Relaxed surfaces of Tl2Sb2As2O9 (P21/c)

Miller indices refer to the conventional cell with roughly a = 9.4 Å, b = 7.0 Å, c = 17.5 Å, beta = 96.5°. A slab's termination, or an adsorbate's site, needn't be the most stable one. Unless it was free, the lattice is the bulk crystal's, which may come from another functional.

A (001) slab (8 As, 36 O, 8 Sb and 8 Tl atoms), relaxed in r2SCAN:
60
Lattice="6.9743 0 0 0 9.4603 0 0 0 32.1095" pbc="T T F"
Tl 1.165 2.169 7.676
O 2.214 4.412 8.152
O 3.454 1.322 8.319
Tl 4.715 3.631 8.741
O 0.968 6.772 9.264
O 3.628 8.033 9.298
As 3.224 0.181 9.522
As 1.68 5.291 9.465
O 1.497 0.28 9.785
O 0.505 4.252 10.22
O 3.05 5.346 10.538
O 4.054 0.603 10.939
Sb 0.503 8.387 10.904
O 5.498 2.865 11.416
Sb 3.818 7.045 11.367
O 2.068 7.733 11.86
Sb 0.22 3.569 12.09
O 0.411 0.523 12.287
Sb 3.959 2.124 12.413
O 6.293 5.257 12.743
O 3.704 6.024 13.29
O 4.873 0.753 13.508
As 6.579 0.546 13.797
As 4.998 5.13 13.911
O 4.604 3.492 14.031
O 0.174 1.914 14.577
O 6.677 8.555 14.595
O 5.555 5.688 15.376
Tl 1.196 6.509 15.359
Tl 2.245 1.511 15.997
Tl 4.729 7.949 16.112
O 1.419 3.772 16.734
Tl 5.779 2.951 16.751
O 0.297 0.905 17.515
O 6.8 7.547 17.533
O 2.371 5.969 18.079
As 1.976 4.33 18.199
As 0.396 8.914 18.313
O 2.101 8.707 18.601
O 3.271 3.436 18.82
O 0.681 4.203 19.366
Sb 3.016 7.337 19.696
O 6.564 8.937 19.822
Sb 6.754 5.891 20.02
O 4.906 1.728 20.249
Sb 3.156 2.416 20.743
O 1.476 6.595 20.694
Sb 6.471 1.074 21.206
O 2.92 8.858 21.17
O 3.925 4.115 21.572
O 6.469 5.208 21.89
O 5.477 9.18 22.324
As 5.295 4.169 22.644
As 3.751 9.28 22.587
O 3.346 1.428 22.812
O 6.007 2.689 22.845
Tl 2.259 5.829 23.369
O 3.52 8.139 23.791
O 4.761 5.048 23.958
Tl 5.81 7.291 24.434

A (010) slab (16 As, 72 O, 16 Sb and 16 Tl atoms), relaxed in r2SCAN with the first 72 atoms held:
120
Lattice="9.4603 0 0 -1.7797 17.5692 0 0 0 31.1457" pbc="T T F"
Tl 7.879 0.07 11.61
Tl 2.056 9.469 11.571
O 4.745 8.032 11.668
O -1.093 15.005 11.737
O 1.797 4.094 11.795
As 3.265 15.374 11.931
As 4.155 6.589 12.241
O -0.203 6.22 12.435
O 0.907 12.878 12.377
O 3.855 16.817 12.503
Tl 2.946 0.684 12.6
Tl 6.989 8.855 12.561
O 2.594 6.713 12.823
O 3.346 14.166 13.173
O 8.951 3.684 13.353
Sb 1.103 5.039 13.36
As -1.213 15.358 13.435
O 5.19 5.998 13.484
Sb 6.006 4.151 13.594
O 6.826 16.205 13.575
O 7.472 1.484 13.712
O 0.209 16.085 13.947
O 0.855 1.364 14.084
Sb 1.675 13.418 14.064
As 8.894 2.211 14.223
O 2.49 11.571 14.174
Sb 6.578 12.53 14.299
O -1.27 13.885 14.305
O 4.335 3.403 14.486
O 5.087 10.856 14.835
Tl 0.691 8.714 15.097
Tl 4.735 16.885 15.058
O 3.826 0.752 15.155
O 7.884 11.349 15.224
O 6.774 4.691 15.282
As 3.526 10.98 15.418
As 4.416 2.195 15.728
O 8.774 2.564 15.922
O 5.884 13.476 15.864
O 2.936 9.537 15.991
Tl -0.198 17.499 16.048
Tl 5.625 8.1 16.087
O 5.977 2.071 16.31
O 3.445 12.187 16.66
Sb 7.468 3.746 16.847
O -0.38 5.101 16.84
As 8.004 10.995 16.922
O 3.38 2.786 16.971
Sb 2.565 4.634 17.082
O -0.035 10.149 17.062
O 1.099 7.301 17.199
O 6.582 10.268 17.434
O 7.716 7.42 17.571
Sb 5.116 12.936 17.551
As -0.323 6.574 17.71
O 4.3 14.783 17.661
O 8.061 12.469 17.793
Sb 0.213 13.824 17.786
O 4.236 5.382 17.973
O 1.704 15.498 18.322
Tl 2.056 9.469 18.545
Tl 7.879 0.07 18.585
O 4.745 8.032 18.642
O -1.093 15.005 18.711
O 1.797 4.094 18.769
As 3.265 15.374 18.905
As 4.155 6.589 19.215
O -0.203 6.22 19.409
O 0.907 12.878 19.351
Tl 6.989 8.855 19.535
O 3.855 16.817 19.478
Tl 2.946 0.684 19.575
Sb 6.271 12.312 7.388
O 2.144 11.315 7.464
Tl 0.766 9.15 7.824
O 4.925 10.919 7.793
O 7.778 11.334 8.205
As 3.338 10.968 8.534
O 5.858 13.425 8.907
Tl 5.539 8.084 9.193
O 3.149 9.459 9.235
O 3.449 12.162 9.792
O -0.114 4.891 9.943
As 8.023 10.992 9.915
O 0.025 10.208 9.966
Sb 2.173 4.923 10.068
O 1.423 6.857 10.3
O 8.027 7.466 10.384
O 6.627 10.22 10.439
Sb 5.094 12.938 10.639
As -0.233 6.389 10.702
O 4.301 14.781 10.694
O 8.069 12.463 10.77
Sb 0.243 13.848 10.808
O 4.065 5.513 10.903
O 1.696 15.498 11.372
O 2.586 6.713 19.774
O 3.176 14.298 20.242
Sb 1.133 5.064 20.338
O 8.959 3.679 20.376
As -1.123 15.173 20.444
Sb 5.984 4.153 20.507
O 5.191 5.997 20.452
O 7.517 1.435 20.707
O 0.533 15.642 20.845
O 7.137 16.25 20.762
Sb 1.283 13.707 21.078
O 0.915 1.424 21.18
As 8.913 2.207 21.231
O -1.004 13.675 21.203
O 4.338 3.377 21.354
O 4.039 0.675 21.911
Tl 4.649 16.868 21.953
O 6.748 4.64 22.238
As 4.227 2.184 22.612
O 8.668 2.549 22.941
Tl 1.656 0.366 23.322
O 5.815 2.134 23.353
O 3.034 2.531 23.681
Sb 7.16 3.528 23.758

A (011) slab (16 As, 72 O, 16 Sb and 16 Tl atoms), relaxed in r2SCAN with the first 60 atoms held:
120
Lattice="9.4603 0 0 -1.7797 18.9029 0 0 0 29.2554" pbc="T T F"
O -0.035 10.813 11.654
O 7.472 1.423 11.825
As 8.004 11.652 11.836
O 5.884 14.347 11.767
O 6.582 10.787 12.043
O 3.445 12.856 12.032
O 0.855 1.174 12.126
O 8.951 3.6 12.303
As 4.155 6.71 12.341
O 4.745 8.263 12.341
Tl 4.735 17.813 12.276
O -0.203 6.296 12.385
As 8.894 1.91 12.568
Sb 6.006 3.945 12.7
Sb 1.103 4.857 12.809
Tl 2.056 9.634 12.781
O 3.826 0.21 12.896
O 2.594 6.611 12.929
Sb 5.116 13.223 13.136
O 8.061 12.7 13.188
O 4.335 2.921 13.252
O 5.19 5.703 13.279
Tl -0.198 18.019 13.423
Tl 6.989 8.698 13.475
Sb 0.213 13.962 13.682
O 4.3 14.899 13.92
As 4.416 1.34 13.961
O 8.774 1.612 14.278
O 5.977 1.01 14.457
O 6.774 3.824 14.468
O 0.907 12.506 14.788
O 1.704 15.32 14.798
O -1.093 14.718 14.978
O 3.38 1.43 15.335
As 3.265 14.99 15.294
Sb 7.468 2.368 15.573
Tl 0.691 7.632 15.78
Tl 6.099 17.214 15.832
O 2.49 10.627 15.976
O 3.346 13.409 16.003
Sb 2.565 3.107 16.119
O 9.08 3.63 16.067
O 5.087 9.719 16.327
Sb 6.578 11.473 16.446
O 3.855 16.12 16.359
Tl 5.625 6.696 16.474
Sb 1.675 12.385 16.556
As -1.213 14.42 16.687
O 2.936 8.066 16.914
As 3.526 9.619 16.914
O 7.884 10.034 16.87
O 8.19 12.73 16.952
Tl 1.166 17.419 16.979
O 6.826 15.156 17.129
O 4.236 3.473 17.224
O 1.099 5.542 17.212
As -0.323 4.678 17.419
O 0.209 14.907 17.431
O 1.797 1.982 17.488
O 7.716 5.516 17.602
Sb 0.553 16.68 7.335
O 4.683 17.508 7.753
O 1.9 17.811 8.231
O 0.942 15.082 8.348
O -0.958 17.288 8.451
As 3.505 17.48 8.876
Tl 7.768 0.763 9.196
Tl 0.638 10.292 9.323
O 2.432 13.124 9.524
O -0.087 5.936 9.583
O 3.361 15.91 9.634
Sb 2.211 5.963 9.704
O 5.072 12.236 9.872
Sb 6.544 14.038 9.95
Tl 5.596 9.308 10.057
Sb 1.701 14.924 10.141
O 3.679 18.627 10.09
As -1.183 16.981 10.163
As 3.508 12.161 10.447
O 7.868 12.59 10.383
O -1.288 15.289 10.401
Tl 3.003 1.003 10.498
O 2.929 10.595 10.48
O 1.413 7.691 10.612
O 6.871 17.74 10.583
O 4.078 6.225 10.693
As -0.231 7.06 10.822
O 8.047 8.202 10.869
O 0.254 17.422 10.913
O 1.862 4.594 11.036
O 5.819 11.735 18.22
O 5.647 17.811 18.342
O -0.366 8.128 18.386
As 7.911 9.269 18.433
O 6.268 8.639 18.643
O 3.603 10.105 18.562
O -0.97 17.492 18.673
As 4.172 4.169 18.809
O 4.751 5.735 18.775
Tl 4.677 15.327 18.758
O 8.969 1.041 18.854
O -0.187 3.739 18.872
Sb 5.979 1.406 19.115
As 7.084 18.252 19.092
Tl 2.085 7.021 19.198
O 2.222 16.606 19.165
Sb 1.137 2.292 19.306
O 2.609 4.094 19.384
O 4.319 0.42 19.621
Sb 5.47 10.367 19.552
O 5.249 3.206 19.731
O 7.767 10.393 19.672
Tl 7.043 6.038 19.932
Tl -0.088 15.567 20.06
As 2.396 17.752 20.379
O 6.859 17.945 20.805
O 6.739 1.248 20.907
O 4.001 17.422 21.024
O 1.218 17.725 21.503
Sb 5.347 18.552 21.92

A (012) slab (16 As, 72 O, 16 Sb and 16 Tl atoms), relaxed in r2SCAN with the first 38 atoms held:
120
Lattice="9.4603 0 0 -1.7797 22.433 0 0 0 25.3922" pbc="T T F"
O 5.19 13.586 10.693
O 0.509 1.155 10.778
As 0.567 2.85 11.013
Tl 7.879 5.771 11.002
O 6.582 18.81 10.98
As -1.457 19.698 11.031
O 5.635 4.572 11.19
O 6.774 11.444 11.288
O 3.38 8.901 11.427
Tl 2.056 17.493 11.353
O 8.606 3.426 11.649
O 3.445 20.795 11.567
Tl 6.989 16.397 11.747
O 5.884 22.298 11.744
O 1.989 3.101 11.866
Sb 7.468 9.73 11.926
Tl 2.946 5.637 12.159
O -1.399 20.31 12.629
Sb 2.565 10.28 12.662
Sb 5.116 20.826 12.73
O -0.38 10.796 12.764
Tl 6.515 3.037 13.233
O 7.472 5.572 13.527
Sb 0.213 21.376 13.466
O 1.797 8.808 13.648
Tl 0.691 14.71 13.646
O 0.855 5.247 13.743
O 4.236 10.312 13.826
Tl 5.625 13.613 14.039
O 4.3 22.205 13.965
O 0.907 19.662 14.104
O 3.826 4.101 14.202
Tl 1.581 2.902 14.39
As 8.894 5.823 14.379
As -0.323 11.408 14.361
O 1.099 12.296 14.412
O -0.509 7.518 14.614
O 2.49 17.521 14.699
O -0.085 14.791 7.311
Sb 2.184 14.858 7.471
O 0.214 9.207 7.946
Tl 6.29 7.398 7.993
Sb 2.254 3.459 8.217
Tl 0.584 19.027 8.225
O 6.132 4.609 8.448
O 1.935 13.187 8.425
O 7.038 10.144 8.497
O 3.958 15.024 8.568
O 2.712 1.653 8.717
Tl 5.48 17.814 8.744
O 3.915 8.279 8.806
As -0.293 15.524 8.808
O 1.333 16.229 8.83
As -0.787 10.119 8.898
Tl 1.482 7.472 9.025
O -0.375 11.756 9.078
O 7.959 16.597 9.114
O 5.103 20.856 9.338
O 2.539 21.933 9.254
O 2.886 19.189 9.363
O 0.734 3.653 9.457
O 3.541 4.326 9.453
Sb 6.069 12.033 9.556
As 5.257 3.974 9.678
O 5.28 2.23 9.761
O 4.428 10.846 9.841
As 3.526 20.647 9.842
Sb 8.352 0.089 9.921
O -1.577 21.023 9.915
As 4.47 9.151 10.111
Sb 1.083 12.852 10.131
O -0.267 14.356 10.087
Sb 3.704 1.093 10.306
As 4.075 14.818 10.276
O -0.659 9.37 10.481
O 5.975 8.577 10.583
O -0.034 18.948 10.603
O 4.678 16.295 10.82
O 2.567 14.461 10.939
O 5.114 16.645 14.453
O 3.003 14.811 14.572
O 3.485 0.096 14.81
O 7.715 12.159 14.789
O -1.12 21.736 14.911
Sb 5.756 7.58 15.086
As 3.606 16.288 15.116
O 7.947 16.75 15.305
Sb 6.598 18.254 15.261
As 3.211 21.955 15.281
Sb 1.108 8.584 15.471
O -0.203 10.083 15.478
O 4.18 6.443 15.632
As 4.155 10.46 15.551
O 3.253 20.26 15.551
As 4.204 4.7 15.714
Sb 1.612 19.073 15.837
O 5.92 4.347 15.939
O 8.726 5.02 15.935
O 4.795 11.917 16.029
O 5.141 9.173 16.138
O 2.578 10.25 16.054
O -0.278 14.51 16.279
O -1.404 19.35 16.315
Tl 7.978 1.201 16.367
As -0.993 20.987 16.494
O 5.545 0.394 16.587
Tl 2.201 13.292 16.648
O 6.347 14.877 16.562
As 7.974 15.582 16.584
O 6.748 7.021 16.676
O 3.722 16.082 16.824
O 3.328 4.064 16.944
O 0.642 20.963 16.895
O 5.746 17.919 16.967
Sb 7.206 5.214 17.175
Tl 7.096 12.079 17.167
Tl 3.17 1.276 17.399
O 7.467 21.899 17.446
Sb 5.497 16.248 17.921
O 7.765 16.315 18.081
